Relaxed surfaces of KLiTa2W16S30Se6 (P-3m1)

Miller indices refer to the conventional cell with roughly a = 9.6 Å, c = 14.3 Å. A slab's termination, or an adsorbate's site, needn't be the most stable one. Unless it was free, the lattice is the bulk crystal's, which may come from another functional.

A (0001) slab (2 K, 2 Li, 60 S, 12 Se, 4 Ta and 32 W atoms), relaxed in r2SCAN+rVV10:
112
Lattice="9.6318 0 0 0 16.6828 0 0 0 29.8291" pbc="T T F"
Li 0 0.009 7.935
S 4.816 0.942 9.435
S 1.657 0.97 9.371
S 7.975 0.97 9.371
S 0 3.741 9.398
S 3.218 3.725 9.439
S 6.414 3.725 9.439
S 1.6 6.503 9.406
S 4.816 6.462 9.378
S 8.032 6.503 9.406
S 0 9.287 9.442
S 3.175 9.299 9.379
S 6.457 9.299 9.379
S 1.604 12.049 9.438
S 8.028 12.049 9.438
S 4.816 12.058 9.402
S 0 14.778 9.371
S 3.223 14.828 9.394
S 6.409 14.828 9.394
Ta 0 0.011 10.931
Ta 4.816 8.355 10.925
W 1.589 2.81 10.953
W 4.816 2.79 10.987
W 8.043 2.81 10.953
W 0 5.579 10.961
W 3.2 5.583 10.958
W 6.432 5.583 10.958
W 1.605 8.344 10.961
W 8.026 8.344 10.961
W 0 11.136 10.991
W 3.222 11.138 10.958
W 6.41 11.138 10.958
W 1.628 13.917 10.951
W 4.816 13.908 10.953
W 8.003 13.917 10.951
W 3.216 16.669 10.95
W 6.416 16.669 10.95
S 1.626 0.949 12.487
S 8.005 0.949 12.487
S 0 3.725 12.507
S 1.603 6.501 12.51
S 4.816 6.48 12.5
S 8.029 6.501 12.51
S 3.193 9.291 12.502
S 6.438 9.291 12.502
S 4.816 12.062 12.507
S 0 14.815 12.486
S 3.216 14.835 12.504
S 6.416 14.835 12.504
Se 4.816 0.904 12.678
Se 3.185 3.734 12.682
Se 6.447 3.734 12.682
Se 0 9.255 12.688
Se 1.632 12.076 12.684
Se 8 12.076 12.684
K 0 -0.001 14.914
K 4.816 8.343 14.915
Se 1.631 4.608 17.147
Se 8.001 4.608 17.147
Se 3.184 12.948 17.145
Se 6.448 12.948 17.145
Se 4.816 15.77 17.141
Se 0 7.437 17.151
S 3.213 1.84 17.319
S 6.419 1.84 17.319
S 0 1.862 17.329
S 4.816 4.616 17.322
S 3.19 7.392 17.342
S 6.442 7.392 17.342
S 1.6 10.189 17.325
S 4.816 10.21 17.343
S 8.032 10.189 17.325
S 0 12.962 17.322
S 1.623 15.733 17.327
S 8.009 15.733 17.327
W 0 5.551 18.842
W 4.816 13.888 18.838
W 1.616 2.758 18.871
W 4.816 2.762 18.869
W 8.015 2.758 18.871
W 3.227 5.531 18.876
W 6.405 5.531 18.876
Ta 4.816 8.331 18.898
W 1.6 8.355 18.879
W 8.032 8.355 18.879
W 0 11.116 18.876
W 3.188 11.107 18.878
W 6.444 11.107 18.878
W 1.594 13.886 18.871
W 8.038 13.886 18.871
Ta 0 16.669 18.904
W 3.211 16.68 18.868
W 6.421 16.68 18.868
S 3.216 1.839 20.423
S 6.416 1.839 20.423
S 1.598 4.617 20.39
S 4.816 4.6 20.431
S 8.034 4.617 20.39
S 0 7.399 20.394
S 1.593 10.196 20.435
S 8.039 10.196 20.435
S 0 12.966 20.427
S 3.212 12.975 20.391
S 6.42 12.975 20.391
S 4.816 15.737 20.387
S 0 1.879 20.451
S 3.159 7.372 20.458
S 6.472 7.372 20.458
S 4.816 10.247 20.458
S 1.641 15.725 20.45
S 7.991 15.725 20.45
Li 4.816 8.333 21.895

A (0001) slab (1 K, 1 Li, 30 S, 6 Se, 2 Ta and 16 W atoms), relaxed in r2SCAN+rVV10 with the first 10 atoms held:
56
Lattice="9.6318 0 0 -4.8159 8.3414 0 0 0 28.213" pbc="T T F"
S 1.626 0.939 12.508
S 8.006 0.939 12.508
S 0 3.711 12.525
S -1.602 6.486 12.525
S 1.602 6.486 12.525
S 4.816 6.464 12.508
Se 4.816 0.898 12.697
Se 3.186 3.722 12.697
Se 6.446 3.722 12.697
K 0 0 14.915
Li 0 0 7.986
S 1.656 0.956 9.391
S 7.976 0.956 9.391
S 0 3.721 9.413
S 4.816 6.429 9.391
S -1.594 6.481 9.413
S 1.594 6.481 9.413
S 4.816 0.93 9.455
S 3.214 3.706 9.455
S 6.418 3.706 9.455
Ta 0 0 10.954
W -1.587 2.797 10.969
W 1.587 2.797 10.969
W 4.816 2.78 11.001
W -3.188 5.568 10.969
W 0 5.561 10.971
W 3.188 5.568 10.969
W -1.6 8.318 10.969
W 1.6 8.318 10.969
Se -1.631 4.619 17.02
Se 1.631 4.619 17.02
Se 0 7.444 17.02
S 0 1.879 17.212
S 3.211 1.854 17.195
S 6.421 1.854 17.195
S 4.816 4.634 17.195
S -3.188 7.402 17.212
S 3.188 7.402 17.212
W 3.212 0.013 18.747
W 6.419 0.013 18.747
W 1.618 2.775 18.747
W 4.816 2.78 18.738
W 8.014 2.775 18.747
W 0 5.561 18.711
W 3.221 5.553 18.747
W 6.411 5.553 18.747
Ta 0 0 18.785
S 0 1.897 20.327
S 3.219 1.858 20.297
S 6.413 1.858 20.297
S -1.6 4.637 20.264
S 1.6 4.637 20.264
S 4.816 4.625 20.297
S -3.173 7.393 20.327
S 0 7.408 20.264
S 3.173 7.393 20.327

A (01-12) slab (2 K, 2 Li, 60 S, 12 Se, 4 Ta and 32 W atoms), relaxed in r2SCAN+rVV10 with the first 44 atoms held:
112
Lattice="9.6318 0 0 0 21.9527 0 0 0 26.3161" pbc="T T F"
S 0 15.55 11.303
S 3.213 15.585 11.285
S 6.418 15.585 11.285
S 0 10.597 11.415
S 3.161 10.652 11.391
S 6.471 10.652 11.391
S 1.602 6.482 11.941
S 4.816 6.476 11.914
S 8.03 6.482 11.941
Ta 4.816 8.919 11.947
W 1.6 8.887 11.953
W 8.031 8.887 11.953
Ta 0 19.373 12.558
W 3.216 19.405 12.552
W 6.416 19.405 12.552
S 0 21.815 12.591
S 3.214 21.809 12.564
S 6.418 21.809 12.564
S 1.655 17.64 13.114
S 7.977 17.64 13.114
S 4.816 17.694 13.09
S 1.603 12.707 13.22
S 4.816 12.742 13.202
S 8.029 12.707 13.22
S 3.19 8.617 13.745
S 6.442 8.617 13.745
W 0 10.996 13.796
W 3.226 11.027 13.783
W 6.406 11.027 13.783
Se 0 8.463 13.862
Se 1.63 2.069 14.23
Se 8.002 2.069 14.23
W 1.626 21.497 14.342
W 4.816 21.504 14.344
W 8.006 21.497 14.342
S 4.816 1.965 14.367
S 0 14.813 14.949
S 3.222 19.791 14.931
S 6.409 19.791 14.931
K 4.816 6.339 14.963
S 3.222 14.839 14.996
S 6.409 14.839 14.996
Li 0 17.315 14.963
S 0 19.818 14.977
Se 4.816 2.972 7.137
S 1.646 2.879 7.202
S 7.986 2.879 7.202
S 0 6.121 7.759
S 3.219 6.325 7.751
S 6.413 6.325 7.751
S 4.816 13.6 8.007
W 1.78 4.608 8.472
W 7.852 4.608 8.472
W 4.816 4.729 8.575
S 1.685 13.789 8.687
S 7.947 13.789 8.687
Se 3.2 17.651 8.692
Se 6.432 17.651 8.692
S 0 17.526 8.86
W 0 15.195 9.061
W 3.555 15.275 9.065
W 6.077 15.275 9.065
K 0 0.961 9.543
S 4.816 8.484 9.534
S 1.581 8.462 9.568
S 8.051 8.462 9.568
Li 4.816 11.561 9.638
S 0 4.265 10.103
W 0 6.745 10.167
W 3.193 6.778 10.174
W 6.439 6.778 10.174
Se 3.202 4.162 10.424
Se 6.429 4.162 10.424
Se 4.816 19.861 10.645
W 1.588 17.282 10.689
W 4.816 17.349 10.706
W 8.044 17.282 10.689
S 1.61 19.698 10.744
S 8.022 19.698 10.744
S 4.816 10.668 15.552
W 1.614 13.113 15.613
W 4.816 13.064 15.571
W 8.018 13.113 15.613
Se 1.624 10.603 15.706
Se 8.008 10.603 15.706
Se 0 4.298 16.023
W 0 1.638 16.106
W 3.215 1.639 16.142
W 6.416 1.639 16.142
S 3.184 4.1 16.253
S 6.447 4.1 16.253
S 1.612 21.9 16.702
S 4.816 21.891 16.726
S 8.02 21.9 16.702
Ta 0 15.259 17.242
W 3.541 15.061 17.258
W 6.091 15.061 17.258
S 3.233 12.793 17.445
S 6.399 12.793 17.445
S 0 12.896 17.47
S 1.76 16.699 17.518
S 7.872 16.699 17.518
W 1.458 3.646 17.917
W 8.174 3.646 17.917
Ta 4.816 3.727 18.022
S 0 1.923 18.59
S 3.163 2.031 18.598
S 6.469 2.031 18.598
S 4.816 16.433 18.624
S 4.816 5.519 19.284
S 1.638 5.187 19.351
S 7.994 5.187 19.351

A (03-31) slab (4 K, 4 Li, 120 S, 24 Se, 8 Ta and 64 W atoms), relaxed in r2SCAN+rVV10 with the first 75 atoms held:
224
Lattice="9.6318 0 0 -4.8159 43.6125 0 0 0 26.3589" pbc="T T F"
W 3.226 11.195 11.249
W 6.406 11.195 11.249
W 0 11.227 11.258
W -1.6 25.74 11.284
W 1.6 25.74 11.284
Ta 4.816 25.711 11.268
W -3.19 40.272 11.257
W 0 40.276 11.263
W 3.19 40.272 11.257
Li 4.816 22.604 11.874
W 0 4.932 12.485
W 3.19 4.936 12.49
W 6.442 4.936 12.49
W -1.6 19.468 12.464
W 1.6 19.468 12.464
Ta 4.816 19.497 12.479
W -3.226 34.013 12.498
W 0 33.98 12.49
W 3.226 34.013 12.498
Se -3.186 42.319 12.739
Se 3.186 42.319 12.739
S 3.19 13.059 12.777
S 6.442 13.059 12.777
Se 0 13.252 12.781
S -1.602 27.616 12.788
S 1.602 27.616 12.788
S 4.816 27.604 12.812
S 0 42.152 12.782
S 4.816 6.646 13.036
S 1.593 6.639 13.089
S 8.038 6.639 13.089
S 0 21.142 13.106
S 3.161 21.2 13.121
S 6.471 21.2 13.121
S -1.603 35.679 13.101
S 1.603 35.679 13.101
S 4.816 35.718 13.109
K 4.816 15.601 13.238
S 3.161 10.002 13.356
S 6.471 10.002 13.356
S 0 10.06 13.371
S -1.593 24.563 13.387
S 1.593 24.563 13.387
S 4.816 24.556 13.44
S -3.213 39.136 13.375
S 0 39.097 13.367
S 3.213 39.136 13.375
S 1.602 3.586 13.689
S 4.816 3.599 13.664
S 8.03 3.586 13.689
Se 0 17.95 13.695
S 3.19 18.143 13.699
S 6.442 18.143 13.699
Se -1.63 32.496 13.738
Se 1.63 32.496 13.738
S 4.816 32.663 13.695
W 1.6 11.734 14.013
Ta 4.816 11.705 13.997
W 8.031 11.734 14.013
W 0 26.271 13.992
W 3.19 26.266 13.987
W 6.442 26.266 13.987
W -1.59 40.802 13.978
W 1.59 40.802 13.978
W 4.816 40.834 13.987
Li 4.816 8.598 14.603
W 1.6 5.463 15.193
Ta 4.816 5.491 15.208
W 8.031 5.463 15.193
W 0 19.975 15.219
W 3.226 20.007 15.227
W 6.406 20.007 15.227
W -1.626 34.543 15.219
W 1.626 34.543 15.219
W 4.816 34.538 15.214
S 4.816 25.073 6.763
S 0 39.321 6.837
S 3.299 10.042 6.975
S 6.332 10.042 6.975
S 0 10.403 7.51
S -1.706 24.329 7.464
S 1.706 24.329 7.464
Se 3.097 18.592 7.551
Se 6.534 18.592 7.551
S -3.083 38.54 7.555
S 3.083 38.54 7.555
S 1.642 3.839 7.725
S 7.989 3.839 7.725
Se 4.816 3.938 7.723
S 4.816 32.705 7.672
S -1.62 33.185 7.769
S 1.62 33.185 7.769
S 0 18.627 7.859
K 0 1.036 8.529
Ta 4.816 39.56 8.646
W 1.976 10.64 8.687
W 7.656 10.64 8.687
W 0 25.069 8.651
W 3.571 25.257 8.714
W 6.061 25.257 8.714
W 4.816 10.632 8.764
W -1.258 39.671 8.757
W 1.258 39.671 8.757
Li 4.816 36.641 8.923
K 4.816 29.796 9.169
W 1.774 4.359 9.807
W 7.858 4.359 9.807
W 2.983 18.994 9.786
W 6.649 18.994 9.786
Ta 4.816 33.434 9.751
Se 1.637 12.717 9.886
Se 7.994 12.717 9.886
Se 0 27.197 9.874
W -1.456 33.498 9.853
W 1.456 33.498 9.853
S 4.816 41.583 9.922
W 4.816 4.374 9.951
S 4.816 12.578 9.991
W 0 19 9.968
S 3.196 27.132 10.005
S 6.436 27.132 10.005
S -1.584 41.617 9.952
S 1.584 41.617 9.952
S 0 5.983 10.221
S 4.816 20.59 10.166
S 3.221 6.131 10.327
S 6.411 6.131 10.327
S -3.177 35.186 10.293
S 3.177 35.186 10.293
S -1.582 20.768 10.353
S 1.582 20.768 10.353
S 0 35.276 10.355
S 1.602 9.47 10.619
S 8.03 9.47 10.619
S 3.17 23.958 10.602
S 6.461 23.958 10.602
S 4.816 9.408 10.679
S 4.816 17.654 10.716
S 0 23.998 10.666
S -1.58 38.495 10.715
S 1.58 38.495 10.715
S 4.816 38.507 10.726
S 0 3.065 10.871
S -1.611 17.505 10.945
S 1.611 17.505 10.945
Se 0 31.817 10.94
S -3.181 32.101 10.916
S 3.181 32.101 10.916
Se 3.2 2.766 11.023
Se 6.432 2.766 11.023
S 1.611 13.7 15.529
S 8.02 13.7 15.529
Se 3.191 28.419 15.499
Se 6.441 28.419 15.499
Se 4.816 42.996 15.539
S -1.634 42.713 15.563
S 1.634 42.713 15.563
S 0 28.099 15.669
S 0 36.317 15.746
S 4.816 13.55 15.758
S 4.816 21.793 15.794
S -3.238 36.321 15.759
S 3.238 36.321 15.759
S 0 7.164 15.91
S 3.157 7.262 15.864
S 6.475 7.262 15.864
S -1.601 21.733 15.855
S 1.601 21.733 15.855
S 1.581 10.439 16.124
S 8.05 10.439 16.124
S 3.22 25.022 16.131
S 6.412 25.022 16.131
S 4.816 39.537 16.12
S 0 25.179 16.235
S -1.639 39.627 16.183
S 1.639 39.627 16.183
S 4.816 10.613 16.311
Se 0 3.924 16.513
S 3.206 4.095 16.487
S 6.425 4.095 16.487
W 0 12.206 16.509
S 4.816 18.624 16.486
W 4.816 26.777 16.522
S -3.228 33.194 16.517
S 0 33.228 16.535
S 3.228 33.194 16.517
Se -1.637 18.485 16.591
Se 1.637 18.485 16.591
W -3.36 41.315 16.624
W 3.36 41.315 16.624
W 2.984 12.212 16.691
W 6.648 12.212 16.691
W -1.789 26.785 16.687
W 1.789 26.785 16.687
Ta 0 41.379 16.728
K 4.816 1.409 17.327
Li 0 38.145 17.577
W 4.816 20.572 17.71
W -3.536 35.137 17.713
W 3.536 35.137 17.713
W 3.567 6.015 17.755
W 6.065 6.015 17.755
W -1.973 20.564 17.787
W 1.973 20.564 17.787
Ta 0 35.233 17.806
W 0 5.91 17.87
S 0 12.583 18.617
Se 4.816 27.15 18.749
S -3.196 41.625 18.708
S 3.196 41.625 18.708
S -1.677 27.141 18.789
S 1.677 27.141 18.789
S 0 42.114 18.804
Se 3.1 12.618 18.924
Se 6.531 12.618 18.924
S -1.734 36.282 18.896
S 1.734 36.282 18.896
S 0 20.799 18.969
S 1.698 5.756 19.27
S 7.933 5.756 19.27
S 3.3 21.176 19.491
S 6.332 21.176 19.491
S 4.816 6.551 19.631
S 4.816 35.426 19.624

A (12-33) slab (5 K, 5 Li, 150 S, 30 Se, 10 Ta and 80 W atoms), relaxed in r2SCAN+rVV10 with the first 105 atoms held:
280
Lattice="17.2157 0 0 2.6944 25.3405 0 0 0 28.7933" pbc="T T F"
S 6.474 1.76 12.153
S 10.839 7.381 12.206
S 11.751 15.831 12.225
S 8.293 18.659 12.187
S 12.657 24.225 12.214
Se 7.227 10.186 12.281
K 5.389 17.732 12.334
S 16.242 19.633 12.442
Se 3.55 25.278 12.387
S 14.459 2.743 12.462
S 1.609 8.363 12.514
S 15.336 11.239 12.454
S 2.484 16.805 12.481
W 18.426 20.607 12.745
Ta 8.679 0.908 12.769
W 16.644 3.722 12.759
W 9.553 9.336 12.782
W 17.551 12.166 12.779
W 10.457 17.784 12.79
S 11.731 10.365 13.036
S 10.889 1.931 13.117
S 7.37 4.712 13.057
S 12.612 18.798 13.11
Se 9.009 21.628 13.13
Se 8.139 13.187 13.171
S 15.351 5.676 13.331
S 16.278 14.135 13.306
S 17.179 22.582 13.311
S 1.61 2.881 13.359
S 2.512 11.329 13.365
S 3.394 19.798 13.368
W 9.547 3.878 13.644
W 17.531 6.661 13.627
Li 13.997 9.495 13.648
W 19.36 23.568 13.621
W 10.463 12.329 13.669
W 18.446 15.112 13.652
W 11.327 20.762 13.675
S 8.266 7.661 13.931
S 9.168 16.109 13.937
S 10.078 24.532 13.928
S 11.716 4.855 13.989
S 12.642 13.313 13.964
S 13.509 21.748 13.985
Se 2.638 5.802 14.125
S 15.381 0.192 14.185
S 3.408 14.278 14.239
S 17.105 17.059 14.179
Se 4.462 22.702 14.166
S 16.262 8.625 14.26
W 0.321 1.206 14.506
W 10.443 6.824 14.517
W 1.224 9.654 14.514
W 11.349 15.268 14.536
Ta 2.099 18.082 14.527
W 12.262 23.723 14.55
S 8.293 2.185 14.815
S 12.657 7.75 14.842
S 9.168 10.626 14.781
S 13.534 16.247 14.834
Se 9.922 19.052 14.909
S 14.445 24.697 14.853
K 5.389 1.258 14.962
Se 3.55 8.803 15.015
S 2.484 0.33 15.109
S 16.242 3.159 15.07
S 17.154 11.609 15.09
S 4.304 17.229 15.142
S 18.031 20.105 15.082
W 10.457 1.309 15.418
W 1.21 4.133 15.373
Ta 11.373 9.774 15.397
W 2.122 12.588 15.387
W 12.248 18.202 15.41
W 3.029 21.032 15.407
S 12.612 2.323 15.738
S 13.583 10.797 15.745
S 10.064 13.578 15.685
S 14.426 19.231 15.664
Se 9.009 5.153 15.758
Se 10.834 22.053 15.798
S 17.179 6.108 15.939
S 18.972 23.001 15.934
S 3.394 3.324 15.996
S 4.304 11.747 15.987
S 18.045 14.542 15.959
S 5.206 20.195 15.993
W 2.145 7.094 16.248
W 11.327 4.287 16.303
W 12.242 12.744 16.272
W 3.009 15.527 16.254
Li 16.691 18.361 16.276
W 13.157 21.195 16.297
W 3.925 23.978 16.28
S 13.509 5.273 16.613
S 10.078 8.057 16.556
S 14.41 13.721 16.617
S 10.96 16.527 16.559
S 15.337 22.179 16.592
S 11.862 24.975 16.564
S 17.105 0.584 16.807
Se 4.462 6.228 16.794
S 18.075 9.058 16.813
Se 5.333 14.668 16.753
S 18.956 17.491 16.888
Se 7.293 21.764 7.161
S 12.873 4.518 7.332
S 5.632 5.209 7.425
S 13.632 13.011 7.378
S 14.578 21.317 7.366
S 6.917 15.145 7.583
S 13.522 7.999 7.713
S 15.228 24.809 7.726
S 7.276 1.389 7.772
S 9.187 18.152 7.761
S 6.483 9.045 8.04
S 15.225 2.031 8.126
S 16.872 18.913 8.145
S 8.046 24.677 8.116
S 16.083 10.434 8.152
S 13.903 16.515 8.156
Li 11.37 17.174 8.38
W 13.912 5.912 8.533
W 15.641 22.72 8.547
W 6.168 3.232 8.591
W 14.656 14.4 8.605
W 7.987 20.008 8.553
S 9.145 12.306 8.655
Se 16.941 13.499 8.737
S 8.379 4.078 8.823
Se 16.158 5.02 8.776
W 7.169 11.07 8.769
S 10.127 21.03 8.772
S 17.787 21.916 8.866
Ta 13.972 0.444 9.325
W 6.905 5.823 9.296
W 7.824 14.218 9.262
W 8.741 22.959 9.334
W 14.848 8.901 9.371
W 15.664 17.392 9.408
S 6.528 18.424 9.375
Se 4.508 1.646 9.478
S 8.997 7.024 9.521
S 9.964 15.338 9.521
S 10.896 23.91 9.559
Se 17.974 16.412 9.724
S 16.998 7.94 9.842
S 18.819 24.83 9.846
S 12.597 2.322 9.871
S 13.535 10.711 9.915
S 14.394 19.219 9.985
W 6.795 0.466 10.062
W 14.823 3.282 10.145
W 15.704 11.735 10.124
Ta 8.68 17.38 10.1
W 7.846 9.16 10.156
W 16.593 20.21 10.151
S 8.985 1.479 10.403
Se 6.222 12.637 10.411
S 10.019 9.931 10.47
S 10.891 18.375 10.498
S 7.415 21.281 10.472
S 17.005 2.475 10.732
Se 5.448 4.393 10.688
S 13.485 5.272 10.702
K 3.982 9.717 10.747
S 17.915 10.933 10.729
S 18.783 19.361 10.721
S 15.249 22.175 10.75
S 14.345 13.697 10.752
W 15.712 6.263 11.011
W 16.592 14.715 10.985
W 9.591 20.354 11.047
W 17.493 23.14 10.976
Li 11.347 0.724 11.079
W 7.784 3.503 11.055
W 8.695 11.871 11.088
S 6.466 7.312 11.155
S 7.352 15.621 11.18
S 8.232 24.178 11.309
S 9.968 4.482 11.37
S 10.851 12.892 11.37
S 11.738 21.341 11.386
Se 1.713 13.855 11.503
Se 2.608 22.284 11.473
S 0.68 5.42 11.588
S 14.387 8.181 11.602
S 15.34 16.664 11.643
S 16.246 25.098 11.637
W 15.747 0.777 11.884
W 8.66 6.426 11.916
Ta 16.627 9.215 11.906
W 9.563 14.841 11.906
W 17.527 17.672 11.886
W 10.44 23.31 11.887
S 6.13 23.184 16.861
W 14.053 24.142 17.148
Ta 2.1 1.567 17.172
W 12.258 7.253 17.152
W 3.036 10.068 17.167
W 13.134 15.681 17.175
W 3.934 18.517 17.157
S 14.444 8.294 17.338
S 10.95 11.062 17.435
S 11.825 19.507 17.415
S 16.265 25.118 17.389
S 15.394 16.6 17.504
Se 10 2.56 17.587
S 0.787 3.557 17.684
S 1.702 11.998 17.697
S 2.604 20.436 17.692
Se 6.303 17.635 17.849
S 5.259 9.14 17.873
S 4.362 0.714 17.976
W 2.974 4.577 18.012
W 13.13 10.206 18.006
W 3.862 13.01 17.967
Ta 14.011 18.648 18.001
W 4.758 21.495 17.953
W 12.355 1.729 18.079
S 14.622 2.752 18.291
S 12.782 22.453 18.314
S 5.199 3.769 18.44
S 15.405 11.136 18.351
S 16.321 19.605 18.414
S 7.044 20.768 18.42
Se 10.908 5.552 18.453
Se 11.749 13.994 18.465
S 1.708 6.575 18.557
S 6.16 12.29 18.623
S 2.565 14.972 18.585
S 3.458 23.45 18.597
W 14.038 13.088 18.846
W 13.282 4.811 18.944
W 3.852 7.389 18.913
W 4.759 15.732 18.874
W 14.947 21.588 18.891
W 5.655 24.181 18.92
S 15.406 5.895 18.974
K 8.45 9.632 18.971
S 17.142 22.561 19.127
S 11.069 0.049 19.219
S 11.832 8.54 19.175
K 9.395 18.288 19.189
S 12.693 16.938 19.263
S 3.696 17.926 19.541
S 1.823 0.981 19.609
W 14.052 7.864 19.595
S 2.668 9.463 19.559
W 15.915 24.428 19.637
W 3.87 2.273 19.749
W 5.75 19.287 19.747
Ta 4.801 10.558 19.787
W 14.911 16.497 19.771
Li 16.778 4.234 19.93
S 12.13 3.001 20.224
W 5.472 13.84 20.237
S 15.497 14.124 20.172
S 13.633 19.899 20.158
W 6.315 22.008 20.231
S 2.37 4.019 20.307
Se 12.756 11.407 20.327
S 4.227 21.01 20.302
W 4.494 4.897 20.351
W 14.831 10.074 20.355
S 3.513 12.608 20.416
W 15.588 18.704 20.425
Ta 14.28 2.074 20.505
S 12.957 6.084 20.87
Se 14.577 22.854 21.023
Se 6.234 15.908 21.084
Se 7.034 24.162 21.069
S 4.289 7.006 21.192
S 17.292 25.236 21.283
S 6.166 9.993 21.413
S 15.597 8.328 21.487
S 7.105 19.725 21.465
Se 5.379 2.905 21.587
S 15.561 3.315 21.793
S 16.164 16.964 21.757
